Relaxed structures from a DFT study of these cases:
- the reaction Hf(NEtMe)4 → Hf(NEtMe)3* + NEtMe* (Hf(NEtMe)4 = tetrakis(ethylmethylamido)hafnium) on amorphous Al2O3 with 7.2 OH per nm²
- the reaction Hf(NEtMe)4 → HfC12H32N4(H)* (in which the surface's O-H bond parts, with what it took from the surface in brackets; Hf(NEtMe)4 = tetrakis(ethylmethylamido)hafnium) on amorphous Al2O3 with 7.2 OH per nm²
- tetrakis(ethylmethylamido)hafnium adsorbed on amorphous Al2O3 with 7.2 OH per nm²
- the reaction O-H* + Hf(NEtMe)4 → O-Hf(NEtMe)3* + HNEtMe (Hf(NEtMe)4 = tetrakis(ethylmethylamido)hafnium) on amorphous Al2O3 with 7.2 OH per nm²

They can include metastable forms and reference structures, such as a clean host or a free molecule. Learned potentials proposed many of the starting structures, and made any amorphous part.

A slab (Al72H28O122), relaxed in r2SCAN+rVV10 with the first 104 atoms held:
222
Lattice="14.9465 0 0 -0.4733 14.8365 0 0 0 35" pbc="T T F"
H 10.179 3.767 6
H 2.469 11.185 6
H 1.038 0.044 6.198
H 8.275 7.462 6.198
H 3.041 3.541 6.731
H 10.277 10.959 6.731
O 0.355 0.411 6.761
O 10.582 3.503 6.828
O 7.592 7.829 6.761
O 2.872 10.921 6.828
H 12.92 3.476 7.071
H 5.21 10.894 7.071
O 3.419 3.941 7.52
O 10.655 11.36 7.52
H 5.532 0.909 7.611
H 12.769 8.327 7.611
O 12.959 4.206 7.703
H 6.51 6.627 7.696
O 5.249 11.624 7.703
H 13.746 14.045 7.696
O 0.908 3.279 7.923
O 9.609 5.759 7.856
O 8.144 10.697 7.923
O 1.899 13.177 7.856
O 2.869 1.349 8.008
O 5.553 1.782 8.013
O 10.106 8.767 8.008
O 12.79 9.2 8.013
O 9.796 0.95 8.106
Al 0.861 1.464 8.097
Al 9.611 2.621 8.104
O 7.967 3.343 8.13
Al 11.228 4.802 8.081
O 2.086 8.368 8.106
Al 8.097 8.882 8.097
Al 1.901 10.039 8.104
O 0.257 10.761 8.13
Al 3.518 12.22 8.081
O 6.422 5.827 8.281
O 13.659 13.245 8.281
Al 8.092 5.105 8.485
Al 0.382 12.523 8.485
Al 4.02 2.601 8.626
O 11.853 6.381 8.639
Al 11.257 10.019 8.626
O 4.143 13.8 8.639
O 14.058 1.818 8.656
O 6.348 9.236 8.656
Al 2.06 4.405 8.78
Al 10.14 7.227 8.85
Al 9.296 11.824 8.78
Al 2.43 14.646 8.85
Al 14.329 3.702 8.858
Al 6.62 11.12 8.858
O 3.364 5.818 9.201
O 10.6 13.236 9.201
Al 6.812 2.434 9.336
O 10.482 3.667 9.326
Al 14.048 9.853 9.336
O 2.772 11.086 9.326
Al 10.332 0.011 9.432
O 1.192 0.202 9.424
Al 2.622 7.429 9.432
O 8.428 7.62 9.424
O 5.396 3.583 9.509
O 0.506 5.039 9.528
Al 5.085 5.312 9.5
O 12.633 11.001 9.509
O 7.743 12.458 9.528
Al 12.322 12.73 9.5
O 2.82 3.28 9.972
O 10.057 10.698 9.972
Al 12.64 7.015 10.114
Al 4.93 14.433 10.114
O 6.635 0.832 10.174
Al 13.199 1.684 10.16
O 8.344 5.219 10.245
O 13.872 8.251 10.174
Al 5.489 9.102 10.16
O 0.634 12.638 10.245
O 11.574 0.961 10.329
O 3.864 8.38 10.329
O 13.266 3.426 10.36
O 5.556 10.844 10.36
O 3.74 0.205 10.503
O 10.977 7.623 10.503
O 8.234 2.634 10.619
O 0.524 10.052 10.619
Al 7.493 6.852 10.739
O 1.411 7.275 10.674
Al -0.216 14.27 10.739
O 8.648 14.694 10.674
Al 9.451 3.925 10.782
Al 1.741 11.344 10.782
O 5.783 6.028 10.955
O 13.02 13.446 10.955
O 13.334 5.786 11.122
O 5.624 13.205 11.122
Al 0.322 5.853 11.183
Al 7.559 13.271 11.183
O 14.385 0.993 11.252
O 6.675 8.411 11.252
Al 7.978 1.094 11.604
Al 0.268 8.512 11.604
Al 2.665 3.557 11.642
Al 9.901 10.976 11.641
Al 12.505 4.333 11.705
Al 4.802 11.745 11.702
O 10.702 4.45 11.957
O 2.996 11.88 11.956
Al 2.941 0.415 12.089
Al 11.054 0.913 12.079
Al 10.183 7.835 12.092
Al 3.343 8.337 12.084
O 1.129 4.374 12.193
O 8.621 6.954 12.201
O 8.364 11.798 12.192
O 0.912 14.352 12.209
O 4.013 4.334 12.504
O 11.244 11.761 12.499
O 9.55 1.698 12.566
O 2.822 2.104 12.58
O 0.149 6.917 12.621
O 1.844 9.119 12.569
O 10.067 9.527 12.581
O 7.381 14.338 12.619
O 12.36 2.031 12.671
Al 5.192 5.757 12.685
O 4.656 9.455 12.666
Al 12.425 13.165 12.69
O 6.673 1.688 12.807
O 13.885 9.112 12.778
Al 13.957 1.236 12.898
Al 6.255 8.649 12.902
O 3.724 6.916 13.063
O 10.951 14.335 13.069
O 11.391 7.205 13.179
O 3.679 14.623 13.176
O 6.656 4.767 13.302
O 13.893 12.187 13.315
O 12.697 4.521 13.514
O 6.239 7.054 13.524
O 4.99 11.951 13.512
O 13.468 14.482 13.532
Al 7.855 6.302 13.719
Al 0.114 13.706 13.708
Al 5.426 0.781 13.8
Al 6.608 3.131 13.797
Al 10.81 4.869 13.831
Al 12.665 8.208 13.796
Al 13.892 10.531 13.831
Al 3.127 12.27 13.814
Al 0.68 3.839 13.872
Al 7.925 11.252 13.872
O 14.491 2.502 13.962
Al 3.662 3.433 14.049
O 6.768 9.935 13.956
Al 10.911 10.842 14.039
Al 9.519 2.041 14.296
Al 0.34 6.873 14.325
Al 1.778 9.47 14.312
Al 7.574 14.281 14.322
O 9.147 5.244 14.364
O 1.403 12.583 14.351
O 5.066 2.458 14.497
Al 12.561 2.794 14.46
O 12.311 9.881 14.5
Al 4.857 10.204 14.459
O 3.095 10.587 14.539
O 10.797 3.167 14.55
H 0.977 11.661 14.663
O 8.092 2.985 14.797
O 2.052 3.119 14.792
H 8.496 3.941 14.821
O 0.109 5.199 14.805
O 0.38 10.361 14.799
O 9.299 10.552 14.788
O 7.344 12.614 14.803
O 1.334 0.048 14.913
O 9.478 0.345 14.884
O 3.963 5.076 14.911
Al 3.505 6.977 14.932
O 13.634 7.217 14.924
O 8.502 7.515 14.939
O 1.789 7.75 14.879
O 11.215 12.504 14.906
Al 10.743 14.39 14.936
O 5.922 14.633 14.93
Al 13.159 5.434 15.099
Al 5.453 12.846 15.097
O 12.302 1.092 15.177
O 4.605 8.508 15.175
O 3.68 13.173 15.337
O 11.408 5.743 15.36
Al 1.53 1.635 15.655
Al 8.796 9.072 15.682
Al 9.816 6.473 15.784
O 13.122 3.779 15.943
H 3.993 5.031 15.885
O 5.409 11.206 15.945
H 11.263 12.436 15.876
Al 2.151 13.93 15.857
H 12.595 0.992 16.092
H 4.924 8.39 16.079
H 13.925 3.392 16.348
O 10.31 8.279 16.292
H 6.22 10.829 16.348
O 3.039 0.877 16.361
O 3.585 6.666 16.69
O 10.796 14.092 16.693
O 0.344 2.178 16.799
O 7.629 9.67 16.824
H 10.915 8.521 16.993
H 3.56 1.137 17.121
O 9.131 5.88 17.253
H 2.999 7.134 17.282
O 1.464 13.301 17.296
H 10.213 14.568 17.282
H 1.544 12.378 17.529
H 0.169 1.639 17.572
H 7.421 9.125 17.585
H 9.476 5.085 17.655

A slab (Al72C9H51HfN3O122), relaxed in r2SCAN+rVV10 with the first 104 atoms held:
258
Lattice="14.9465 0 0 -0.4733 14.8365 0 0 0 35" pbc="T T F"
H 10.179 3.767 6
H 2.469 11.185 6
H 1.038 0.044 6.198
H 8.275 7.462 6.198
H 3.041 3.541 6.731
H 10.277 10.959 6.731
O 0.355 0.411 6.761
O 10.582 3.503 6.828
O 7.592 7.829 6.761
O 2.872 10.921 6.828
H 12.92 3.476 7.071
H 5.21 10.894 7.071
O 3.419 3.941 7.52
O 10.655 11.36 7.52
H 5.532 0.909 7.611
H 12.769 8.327 7.611
O 12.959 4.206 7.703
H 6.51 6.627 7.696
O 5.249 11.624 7.703
H 13.746 14.045 7.696
O 0.908 3.279 7.923
O 9.609 5.759 7.856
O 8.144 10.697 7.923
O 1.899 13.177 7.856
O 2.869 1.349 8.008
O 5.553 1.782 8.013
O 10.106 8.767 8.008
O 12.79 9.2 8.013
O 9.796 0.95 8.106
Al 0.861 1.464 8.097
Al 9.611 2.621 8.104
O 7.967 3.343 8.13
Al 11.228 4.802 8.081
O 2.086 8.368 8.106
Al 8.097 8.882 8.097
Al 1.901 10.039 8.104
O 0.257 10.761 8.13
Al 3.518 12.22 8.081
O 6.422 5.827 8.281
O 13.659 13.245 8.281
Al 8.092 5.105 8.485
Al 0.382 12.523 8.485
Al 4.02 2.601 8.626
O 11.853 6.381 8.639
Al 11.257 10.019 8.626
O 4.143 13.8 8.639
O 14.058 1.818 8.656
O 6.348 9.236 8.656
Al 2.06 4.405 8.78
Al 10.14 7.227 8.85
Al 9.296 11.824 8.78
Al 2.43 14.646 8.85
Al 14.329 3.702 8.858
Al 6.62 11.12 8.858
O 3.364 5.818 9.201
O 10.6 13.236 9.201
Al 6.812 2.434 9.336
O 10.482 3.667 9.326
Al 14.048 9.853 9.336
O 2.772 11.086 9.326
Al 10.332 0.011 9.432
O 1.192 0.202 9.424
Al 2.622 7.429 9.432
O 8.428 7.62 9.424
O 5.396 3.583 9.509
O 0.506 5.039 9.528
Al 5.085 5.312 9.5
O 12.633 11.001 9.509
O 7.743 12.458 9.528
Al 12.322 12.73 9.5
O 2.82 3.28 9.972
O 10.057 10.698 9.972
Al 12.64 7.015 10.114
Al 4.93 14.433 10.114
O 6.635 0.832 10.174
Al 13.199 1.684 10.16
O 8.344 5.219 10.245
O 13.872 8.251 10.174
Al 5.489 9.102 10.16
O 0.634 12.638 10.245
O 11.574 0.961 10.329
O 3.864 8.38 10.329
O 13.266 3.426 10.36
O 5.556 10.844 10.36
O 3.74 0.205 10.503
O 10.977 7.623 10.503
O 8.234 2.634 10.619
O 0.524 10.052 10.619
Al 7.493 6.852 10.739
O 1.411 7.275 10.674
Al -0.216 14.27 10.739
O 8.648 14.694 10.674
Al 9.451 3.925 10.782
Al 1.741 11.344 10.782
O 5.783 6.028 10.955
O 13.02 13.446 10.955
O 13.334 5.786 11.122
O 5.624 13.205 11.122
Al 0.322 5.853 11.183
Al 7.559 13.271 11.183
O 14.385 0.993 11.252
O 6.675 8.411 11.252
Al 7.978 1.094 11.604
Al 0.268 8.512 11.604
Al 2.658 3.563 11.645
Al 9.901 10.974 11.641
Al 12.512 4.327 11.702
Al 4.806 11.748 11.691
O 3.014 11.871 11.934
O 10.706 4.467 11.95
Al 2.94 0.426 12.087
Al 11.052 0.918 12.081
Al 10.175 7.828 12.088
Al 3.333 8.333 12.085
O 1.121 4.377 12.203
O 8.616 6.939 12.212
O 8.361 11.786 12.193
O 0.907 14.376 12.214
O 4 4.342 12.51
O 11.237 11.757 12.507
O 9.553 1.701 12.561
O 2.819 2.11 12.575
O 0.142 6.922 12.618
O 1.837 9.12 12.58
O 10.062 9.52 12.58
O 7.386 14.333 12.616
O 12.358 2.041 12.66
Al 5.181 5.749 12.69
O 4.645 9.449 12.676
Al 12.426 13.168 12.689
O 6.657 1.696 12.775
O 13.856 9.107 12.766
Al 13.957 1.241 12.897
Al 6.245 8.655 12.896
O 3.72 6.919 13.068
O 10.967 14.339 13.068
O 11.368 7.178 13.183
O 3.67 14.638 13.186
O 6.655 4.779 13.31
O 13.836 12.177 13.371
O 12.698 4.541 13.51
O 6.225 7.07 13.537
O 4.989 11.936 13.502
O 13.482 14.488 13.536
Al 7.817 6.294 13.712
Al 0.13 13.718 13.726
Al 5.43 0.806 13.791
Al 6.653 3.124 13.821
Al 10.844 4.883 13.806
Al 12.652 8.191 13.786
Al 13.867 10.511 13.844
Al 3.118 12.272 13.787
Al 0.689 3.817 13.892
Al 7.921 11.247 13.871
O 14.459 2.519 13.955
O 6.763 9.929 13.963
Al 10.889 10.829 14.039
Al 3.664 3.418 14.056
O 1.382 12.504 14.161
Al 9.485 2.072 14.299
O 9.116 5.179 14.35
Al 0.335 6.863 14.32
Al 1.764 9.46 14.326
Al 7.581 14.299 14.317
O 5.079 2.471 14.482
Al 12.557 2.791 14.453
O 10.8 3.185 14.527
O 12.28 9.855 14.509
Al 4.843 10.2 14.455
O 3.08 10.593 14.566
H 0.977 11.654 14.552
H 8.689 4.251 14.653
O 8.09 2.964 14.785
O 2.058 3.104 14.798
O 0.111 5.193 14.814
O 0.335 10.286 14.832
O 9.277 10.513 14.797
O 7.351 12.617 14.796
O 9.485 0.353 14.869
O 3.968 5.091 14.914
Al 3.508 6.979 14.939
O 13.624 7.208 14.921
O 8.555 7.464 14.93
O 1.784 7.729 14.883
O 11.082 12.493 14.919
Al 10.715 14.403 14.931
O 5.924 14.632 14.906
O 0.881 14.817 14.995
Al 13.163 5.424 15.101
Al 5.477 12.854 15.057
O 12.293 1.091 15.183
O 4.591 8.513 15.192
O 3.701 13.183 15.298
O 11.391 5.754 15.352
Al 8.757 9.044 15.677
Al 1.632 1.625 15.777
O 13.109 3.781 15.943
H 4.113 5.031 15.873
Al 9.851 6.497 15.863
O 5.388 11.221 15.945
H 10.991 12.428 15.886
Al 2.37 14.207 15.899
H 12.619 1.012 16.088
H 4.727 8.468 16.149
H 13.92 3.372 16.322
H 6.192 10.83 16.349
H 13.567 13.7 16.311
O 10.255 8.277 16.389
O 3.045 0.953 16.546
H 14.231 12.081 16.609
O 0.265 2.167 16.75
O 3.617 6.79 16.728
O 10.716 14.1 16.701
O 7.565 9.604 16.812
H 2.695 12.257 16.858
C 13.586 12.872 17.032
H 10.819 8.545 17.113
H 12.579 12.453 17.103
O 1.997 12.876 17.133
H 2.819 6.597 17.22
H 13.735 9.276 17.216
H 2.806 10.231 17.212
H 10.111 14.616 17.233
O 9.163 5.853 17.298
H 1.04 8.573 17.429
H 9.195 4.916 17.482
H 7.315 9.008 17.52
H 0.378 2.074 17.697
H 13.647 0.345 18.147
C 13.851 9.69 18.229
C 2.659 9.754 18.187
H 3.393 8.95 18.252
C 1.25 9.193 18.315
N 14.068 13.312 18.339
N 0.236 10.232 18.425
H 13.093 10.462 18.376
Hf 0.74 12.181 18.621
H 13.647 8.885 18.949
C 13.26 14.377 18.893
H 2.894 10.471 18.984
H 12.236 14.017 19.058
H 1.194 8.521 19.186
H 2.187 14.334 19.676
H 0.37 0.505 20.003
C 14.321 0.087 20.176
N 1.665 12.44 20.392
H 3.501 13.466 20.452
C 2.423 13.682 20.531
H 13.688 0.877 20.584
H 13.943 14.137 20.927
H 1.47 10.516 21.188
C 1.931 11.473 21.438
H 3.012 11.309 21.566
H 3.167 0.566 21.803
C 2.169 14.446 21.825
H 1.105 14.638 21.966
H 1.53 11.787 22.408
H 2.533 13.89 22.689

A slab (Al72C9H51HfN3O122), relaxed in r2SCAN+rVV10 with the first 104 atoms held:
258
Lattice="14.9465 0 0 -0.4733 14.8365 0 0 0 35" pbc="T T F"
H 10.179 3.767 6
H 2.469 11.185 6
H 1.038 0.044 6.198
H 8.275 7.462 6.198
H 3.041 3.541 6.731
H 10.277 10.959 6.731
O 0.355 0.411 6.761
O 10.582 3.503 6.828
O 7.592 7.829 6.761
O 2.872 10.921 6.828
H 12.92 3.476 7.071
H 5.21 10.894 7.071
O 3.419 3.941 7.52
O 10.655 11.36 7.52
H 5.532 0.909 7.611
H 12.769 8.327 7.611
O 12.959 4.206 7.703
H 6.51 6.627 7.696
O 5.249 11.624 7.703
H 13.746 14.045 7.696
O 0.908 3.279 7.923
O 9.609 5.759 7.856
O 8.144 10.697 7.923
O 1.899 13.177 7.856
O 2.869 1.349 8.008
O 5.553 1.782 8.013
O 10.106 8.767 8.008
O 12.79 9.2 8.013
O 9.796 0.95 8.106
Al 0.861 1.464 8.097
Al 9.611 2.621 8.104
O 7.967 3.343 8.13
Al 11.228 4.802 8.081
O 2.086 8.368 8.106
Al 8.097 8.882 8.097
Al 1.901 10.039 8.104
O 0.257 10.761 8.13
Al 3.518 12.22 8.081
O 6.422 5.827 8.281
O 13.659 13.245 8.281
Al 8.092 5.105 8.485
Al 0.382 12.523 8.485
Al 4.02 2.601 8.626
O 11.853 6.381 8.639
Al 11.257 10.019 8.626
O 4.143 13.8 8.639
O 14.058 1.818 8.656
O 6.348 9.236 8.656
Al 2.06 4.405 8.78
Al 10.14 7.227 8.85
Al 9.296 11.824 8.78
Al 2.43 14.646 8.85
Al 14.329 3.702 8.858
Al 6.62 11.12 8.858
O 3.364 5.818 9.201
O 10.6 13.236 9.201
Al 6.812 2.434 9.336
O 10.482 3.667 9.326
Al 14.048 9.853 9.336
O 2.772 11.086 9.326
Al 10.332 0.011 9.432
O 1.192 0.202 9.424
Al 2.622 7.429 9.432
O 8.428 7.62 9.424
O 5.396 3.583 9.509
O 0.506 5.039 9.528
Al 5.085 5.312 9.5
O 12.633 11.001 9.509
O 7.743 12.458 9.528
Al 12.322 12.73 9.5
O 2.82 3.28 9.972
O 10.057 10.698 9.972
Al 12.64 7.015 10.114
Al 4.93 14.433 10.114
O 6.635 0.832 10.174
Al 13.199 1.684 10.16
O 8.344 5.219 10.245
O 13.872 8.251 10.174
Al 5.489 9.102 10.16
O 0.634 12.638 10.245
O 11.574 0.961 10.329
O 3.864 8.38 10.329
O 13.266 3.426 10.36
O 5.556 10.844 10.36
O 3.74 0.205 10.503
O 10.977 7.623 10.503
O 8.234 2.634 10.619
O 0.524 10.052 10.619
Al 7.493 6.852 10.739
O 1.411 7.275 10.674
Al -0.216 14.27 10.739
O 8.648 14.694 10.674
Al 9.451 3.925 10.782
Al 1.741 11.344 10.782
O 5.783 6.028 10.955
O 13.02 13.446 10.955
O 13.334 5.786 11.122
O 5.624 13.205 11.122
Al 0.322 5.853 11.183
Al 7.559 13.271 11.183
O 14.385 0.993 11.252
O 6.675 8.411 11.252
Al 7.978 1.094 11.604
Al 0.268 8.512 11.604
Al 2.658 3.555 11.643
Al 9.901 10.975 11.641
Al 12.512 4.324 11.704
Al 4.801 11.746 11.702
O 10.705 4.465 11.955
O 2.992 11.886 11.961
Al 2.934 0.417 12.085
Al 11.051 0.927 12.084
Al 10.18 7.834 12.089
Al 3.34 8.342 12.082
O 1.128 4.384 12.196
O 8.623 6.936 12.209
O 8.365 11.796 12.192
O 0.917 14.334 12.197
O 4.001 4.342 12.502
O 11.244 11.76 12.5
O 9.549 1.703 12.57
O 2.803 2.099 12.565
O 0.144 6.925 12.619
O 1.843 9.128 12.567
O 10.059 9.523 12.578
O 7.386 14.337 12.623
O 12.361 2.059 12.652
Al 5.184 5.752 12.694
O 4.653 9.47 12.662
Al 12.421 13.175 12.687
O 6.644 1.697 12.766
O 13.887 9.12 12.779
Al 13.952 1.25 12.898
Al 6.247 8.661 12.897
O 3.723 6.928 13.065
O 10.965 14.347 13.067
O 11.386 7.203 13.179
O 3.655 14.624 13.198
O 6.654 4.773 13.316
O 13.894 12.195 13.316
O 12.699 4.544 13.514
O 6.234 7.071 13.534
O 4.991 11.958 13.512
O 13.468 14.49 13.526
Al 7.824 6.295 13.709
Al 0.111 13.717 13.694
Al 5.43 0.794 13.779
Al 6.654 3.115 13.825
Al 10.841 4.869 13.812
Al 12.667 8.21 13.788
Al 13.889 10.54 13.83
Al 3.129 12.29 13.815
O 14.48 2.528 13.948
Al 0.696 3.84 13.882
Al 7.925 11.263 13.872
O 6.778 9.934 13.958
Al 10.911 10.852 14.045
Al 3.683 3.451 14.057
Al 9.488 2.061 14.313
O 9.113 5.17 14.349
Al 0.343 6.879 14.323
Al 1.777 9.483 14.309
Al 7.591 14.301 14.327
O 1.404 12.614 14.399
O 5.067 2.458 14.483
Al 12.567 2.808 14.463
O 10.804 3.177 14.535
O 12.307 9.88 14.499
Al 4.851 10.218 14.456
O 3.089 10.605 14.539
H 8.69 4.256 14.661
H 0.978 11.678 14.687
O 8.082 2.938 14.797
O 2.078 3.13 14.793
O 0.117 5.207 14.805
O 0.382 10.384 14.799
O 9.296 10.542 14.79
O 7.353 12.625 14.806
O 1.33 0.091 14.856
O 9.513 0.34 14.884
O 4.013 5.107 14.899
Al 3.505 6.987 14.937
O 13.631 7.222 14.923
O 8.572 7.473 14.917
O 1.785 7.765 14.878
O 11.207 12.502 14.903
Al 10.761 14.411 14.943
O 5.926 14.642 14.911
Al 13.169 5.44 15.1
Al 5.468 12.865 15.093
O 12.336 1.11 15.173
O 4.6 8.526 15.172
O 11.389 5.762 15.343
O 3.69 13.19 15.341
Al 1.555 1.651 15.693
Al 8.77 9.061 15.657
Al 2.193 14.053 15.763
O 13.119 3.804 15.943
H 4.126 5.026 15.864
Al 9.861 6.517 15.863
O 5.404 11.217 15.937
H 11.255 12.448 15.875
H 12.82 0.964 15.997
H 4.922 8.409 16.075
H 13.919 3.386 16.342
H 6.205 10.83 16.348
O 10.267 8.299 16.376
O 2.913 0.858 16.57
O 0.234 2.165 16.713
O 3.575 6.69 16.694
O 10.858 14.068 16.691
O 7.571 9.609 16.79
H 5.095 1.745 16.931
H 5.869 4.092 17.039
H 10.818 8.571 17.109
O 9.157 5.874 17.289
H 3.005 7.182 17.283
H 10.422 14.645 17.316
O 1.685 13.469 17.378
H 9.257 4.953 17.524
H 0.436 1.962 17.644
H 4.165 3.964 17.562
H 7.4 9.072 17.565
H 1.754 12.569 17.699
C 5.197 3.694 17.805
C 5.33 2.178 17.903
H 4.235 12.652 17.929
H 6.38 1.922 18.122
H 5.132 14.061 18.546
Hf 2.849 0.36 18.645
H 1.828 3.846 18.571
H 5.445 4.199 18.741
H 5.733 12.421 18.818
C 4.829 13.031 18.764
N 4.466 1.574 18.911
H 14.103 0.653 19.025
H -0.141 14.179 19.135
N 1.163 1.28 19.363
C 0.07 0.325 19.541
C 1.81 3.665 19.649
H 14.769 2.855 19.687
C 0.838 2.555 19.995
H 2.824 3.42 19.962
H 1.509 4.591 20.142
C 4.06 12.963 20.076
N 2.886 13.812 20.093
C 5.012 1.744 20.248
H 6.006 1.276 20.34
H 3.778 11.914 20.278
H 5.127 2.803 20.516
H 14.765 0.186 20.602
H 4.734 13.249 20.903
H 4.36 1.288 20.996
H 0.788 2.423 21.088
C 2.212 13.71 21.371
H 1.359 14.389 21.425
H 1.843 12.691 21.566
H 2.888 13.966 22.204
